Relaxed structures: I4/mmm SrGa4(112) on Pnnm RuSb2(010)

1 cell of SrGa4(112) on 2 of RuSb2(010), with [11-1] along [100]; the film is strained by +2.8% and −3.3% in the plane and +0.5% along its normal. The learned potential PET-MAD placed the film on the substrate, for up to three pairs of terminations. DFT then relaxed up to 6 Å on each side of the interface, with the rest of the substrate held and the rest of the film rigid, and the same atoms of each slab alone.

The interface (20 Ga, 14 Ru, 28 Sb and 5 Sr atoms), relaxed in r2SCAN+rVV10:
67
Lattice="0 5.9599 0 -6.4025 0 0 0 0 50.4" pbc="T T F"
Sb -4.803 4.1 7.418
Sb -1.602 4.1 7.418
Ru -6.401 5.875 8.556
Ru -3.2 5.875 8.556
Sb -4.799 1.877 9.332
Sb -1.598 1.877 9.332
Sb -3.203 4.862 10.86
Sb -0.002 4.862 10.86
Ru -4.805 2.97 11.775
Ru -1.604 2.97 11.775
Sb -3.201 1.085 12.727
Sb 0 1.085 12.727
Sb -4.802 4.065 14.179
Sb -1.601 4.065 14.179
Ru -3.201 0 15.127
Ru 0 0 15.127
Sb -4.802 1.895 16.075
Sb -1.601 1.895 16.075
Sb -3.201 4.875 17.527
Sb 0 4.875 17.527
Ru -4.802 2.98 18.475
Ru -1.601 2.98 18.475
Sb -3.201 1.085 19.423
Sb 0 1.085 19.423
Sb -4.802 4.065 20.875
Sb -1.601 4.065 20.875
Ru -3.201 0 21.823
Ru 0 0 21.823
Sb -4.802 1.895 22.771
Sb -1.601 1.895 22.771
Sb -3.201 4.875 24.224
Sb 0 4.875 24.224
Ru -4.801 2.989 25.178
Ru -1.6 2.989 25.178
Sb -6.401 1.103 26.102
Sb -3.2 1.092 26.103
Sb -4.793 4.114 27.553
Sb -1.603 4.114 27.553
Ru -6.399 0.03 28.446
Ru -3.197 0.014 28.512
Sb -4.804 1.891 29.377
Sb -1.589 1.891 29.377
Ga -3.191 5.089 30.879
Ga -4.581 3.073 31.797
Ga -1.799 3.074 31.798
Sr -6.39 0.001 31.854
Ga -3.191 0.962 32.593
Ga -6.388 3.242 33.714
Ga -1.57 1.345 34.545
Sr -3.189 4.339 34.5
Ga -4.807 1.344 34.551
Ga -6.393 5.329 35.115
Ga -3.182 1.726 36.571
Sr -6.391 2.791 37.193
Ga -4.815 5.773 37.189
Ga -1.56 5.77 37.196
Ga -3.198 3.858 37.816
Ga -6.388 0.115 39.307
Sr -3.191 1.232 39.8
Ga -4.688 4.217 39.973
Ga -1.691 4.219 39.97
Ga -6.395 2.338 40.406
Ga -3.19 4.669 42.244
Ga -5.005 2.845 42.628
Ga -1.375 2.845 42.633
Sr -6.392 5.833 42.647
Ga -3.191 1.13 43.041

The strained slab of I4/mmm SrGa4(112) alone (20 Ga and 5 Sr atoms), relaxed in r2SCAN+rVV10:
25
Lattice="0 5.9599 0 -6.4025 0 0 0 0 25.6" pbc="T T F"
Ga -3.178 4.401 6.921
Ga -5.002 2.673 7.332
Ga -1.354 2.673 7.329
Sr -6.379 5.652 7.332
Ga -3.178 0.835 7.727
Ga -6.382 3.2 9.561
Ga -4.684 1.306 9.989
Ga -1.678 1.306 9.988
Sr -3.181 4.301 10.185
Ga -6.385 5.41 10.677
Ga -3.18 1.677 12.177
Sr -6.389 2.743 12.799
Ga -4.813 5.725 12.796
Ga -1.558 5.722 12.802
Ga -3.196 3.809 13.422
Ga -6.386 0.067 14.913
Sr -3.189 1.183 15.406
Ga -4.685 4.168 15.579
Ga -1.689 4.171 15.576
Ga -6.393 2.29 16.012
Ga -3.187 4.621 17.85
Ga -5.002 2.796 18.234
Ga -1.372 2.797 18.239
Sr -6.389 5.785 18.254
Ga -3.188 1.081 18.647
